Relaxed structures: P-6m2 MoC(10-10) on Pm-3m BaSnO3(110)

6 cells of MoC(10-10) on 2 of BaSnO3(110), with [1-210] along [1-10]; the film is strained by +0.2% and −2.5% in the plane and +0.7% along its normal. The learned potential PET-MAD placed the film on the substrate, for up to three pairs of terminations. DFT then relaxed up to 6 Å on each side of the interface, with the rest of the substrate held and the rest of the film rigid, and the same atoms of each slab alone.

The interface (14 Ba, 30 C, 30 Mo, 42 O and 14 Sn atoms), relaxed in r2SCAN+rVV10:
130
Lattice="0 5.8312 0 -8.2465 0 0 0 0 46.08" pbc="T T F"
O -6.184 4.471 7.04
O -2.061 4.471 7.04
Ba -8.245 5.684 8.049
Ba -4.122 5.684 8.049
O -8.245 2.621 8.192
O -4.122 2.621 8.192
Sn -6.183 2.974 8.29
Sn -2.06 2.974 8.29
O -6.185 1.304 9.488
O -2.061 1.304 9.488
O -6.188 4.23 9.861
O -2.065 4.23 9.861
O -4.124 0.017 11.119
O -0.001 0.017 11.119
Sn -6.185 5.826 11.123
Sn -2.062 5.826 11.123
Ba -4.126 2.889 11.17
Ba -0.003 2.889 11.17
O -6.185 1.458 12.592
O -2.062 1.458 12.592
O -6.185 4.373 12.592
O -2.062 4.373 12.592
Ba -4.123 0 14.05
Ba 0 0 14.05
Sn -6.185 2.916 14.05
O -4.123 2.916 14.05
Sn -2.062 2.916 14.05
O 0 2.916 14.05
O -6.185 1.458 15.508
O -2.062 1.458 15.508
O -6.185 4.373 15.508
O -2.062 4.373 15.508
Sn -6.185 0 16.966
O -4.123 0 16.966
Sn -2.062 0 16.966
O 0 0 16.966
Ba -4.123 2.916 16.966
Ba 0 2.916 16.966
O -6.185 1.458 18.424
O -2.062 1.458 18.424
O -6.185 4.373 18.424
O -2.062 4.373 18.424
Ba -4.123 0 19.881
Ba 0 0 19.881
Sn -6.185 2.916 19.881
O -4.123 2.916 19.881
Sn -2.062 2.916 19.881
O 0 2.916 19.881
O -6.185 1.458 21.339
O -2.062 1.458 21.339
O -6.185 4.373 21.339
O -2.062 4.373 21.339
O -4.123 0.018 22.764
O 0 0.016 22.778
Ba -4.123 2.914 22.842
Ba 0 2.935 22.769
Sn -6.168 5.826 22.785
Sn -2.079 5.826 22.785
O -6.135 1.421 24.321
O -2.111 1.42 24.32
O -6.133 4.364 24.251
O -2.114 4.364 24.251
O 0.001 2.976 25.445
Ba 0 0.108 25.455
Ba -4.123 5.814 25.622
O -4.123 2.939 25.698
Sn -6.231 2.929 25.805
Sn -2.015 2.929 25.804
O -6.441 4.835 26.912
O -1.804 4.835 26.912
C -6.821 2.062 28.157
C -1.423 2.062 28.158
C -6.83 4.945 28.215
C -1.414 4.945 28.215
C -4.122 2.017 28.481
C -4.122 4.955 28.527
Mo -8.245 0.621 28.983
Mo -8.245 3.48 28.996
Mo -5.473 0.602 29.096
Mo -2.771 0.602 29.096
Mo -5.467 3.497 29.099
Mo -2.777 3.497 29.099
C -6.885 0.582 30.706
C -1.359 0.582 30.706
C -6.88 3.5 30.708
C -1.364 3.5 30.708
C -4.122 0.587 30.781
C -4.122 3.487 30.779
Mo -8.245 2.036 31.555
Mo -5.504 2.038 31.586
Mo -2.74 2.038 31.586
Mo -8.245 4.958 31.555
Mo -5.502 4.955 31.586
Mo -2.742 4.955 31.586
C -6.871 2.039 33.254
C -4.122 2.039 33.254
C -1.373 2.039 33.254
C -6.871 4.954 33.254
C -4.122 4.954 33.254
C -1.373 4.954 33.254
Mo -8.245 0.581 34.099
Mo -5.497 0.581 34.099
Mo -2.748 0.581 34.099
Mo -8.245 3.496 34.099
Mo -5.497 3.496 34.099
Mo -2.748 3.496 34.099
C -6.874 0.581 35.784
C -4.125 0.581 35.784
C -1.376 0.581 35.784
C -6.874 3.497 35.784
C -4.125 3.497 35.784
C -1.376 3.497 35.784
Mo -5.497 2.038 36.634
Mo -2.748 2.038 36.634
Mo 0.001 2.038 36.634
Mo -5.497 4.954 36.634
Mo -2.748 4.954 36.634
Mo 0.001 4.954 36.634
C -6.872 2.034 38.351
C -4.124 2.034 38.351
C -1.375 2.034 38.351
C -6.872 4.949 38.351
C -4.124 4.949 38.351
C -1.375 4.949 38.351
Mo -8.245 0.577 39.08
Mo -5.497 0.577 39.08
Mo -2.748 0.577 39.08
Mo -8.245 3.492 39.08
Mo -5.497 3.492 39.08
Mo -2.748 3.492 39.08

The strained slab of P-6m2 MoC(10-10) alone (30 C and 30 Mo atoms), relaxed in r2SCAN+rVV10:
60
Lattice="0 5.8312 0 -8.2465 0 0 0 0 24" pbc="T T F"
C -6.869 2.046 6.62
C -4.121 2.046 6.62
C -1.372 2.046 6.619
C -6.869 4.961 6.62
C -4.12 4.961 6.62
C -1.372 4.961 6.62
Mo -8.244 0.588 7.234
Mo -5.495 0.588 7.235
Mo -2.746 0.588 7.234
Mo -8.244 3.504 7.234
Mo -5.495 3.504 7.235
Mo -2.746 3.504 7.234
C -6.87 0.589 8.954
C -4.121 0.589 8.954
C -1.372 0.589 8.954
C -6.87 3.505 8.954
C -4.121 3.505 8.954
C -1.372 3.504 8.954
Mo -8.244 2.047 9.78
Mo -5.495 2.047 9.78
Mo -2.747 2.047 9.78
Mo -8.244 4.962 9.78
Mo -5.495 4.962 9.78
Mo -2.747 4.962 9.78
C -6.87 2.047 11.46
C -4.121 2.047 11.46
C -1.372 2.047 11.46
C -6.87 4.963 11.46
C -4.121 4.963 11.46
C -1.372 4.963 11.46
Mo -8.244 0.59 12.305
Mo -5.495 0.59 12.305
Mo -2.747 0.59 12.305
Mo -8.244 3.505 12.305
Mo -5.495 3.505 12.305
Mo -2.747 3.505 12.305
C -6.873 0.59 13.99
C -4.124 0.59 13.99
C -1.375 0.59 13.99
C -6.873 3.505 13.99
C -4.124 3.505 13.99
C -1.375 3.505 13.99
Mo -8.245 2.047 14.84
Mo -5.496 2.047 14.84
Mo -2.747 2.047 14.84
Mo -8.245 4.963 14.84
Mo -5.496 4.963 14.84
Mo -2.747 4.963 14.84
C -6.871 2.043 16.558
C -4.122 2.043 16.558
C -1.374 2.043 16.558
C -6.871 4.958 16.558
C -4.122 4.958 16.558
C -1.374 4.958 16.558
Mo -8.244 0.585 17.286
Mo -5.495 0.585 17.286
Mo -2.747 0.585 17.286
Mo -8.244 3.501 17.286
Mo -5.495 3.501 17.286
Mo -2.747 3.501 17.286
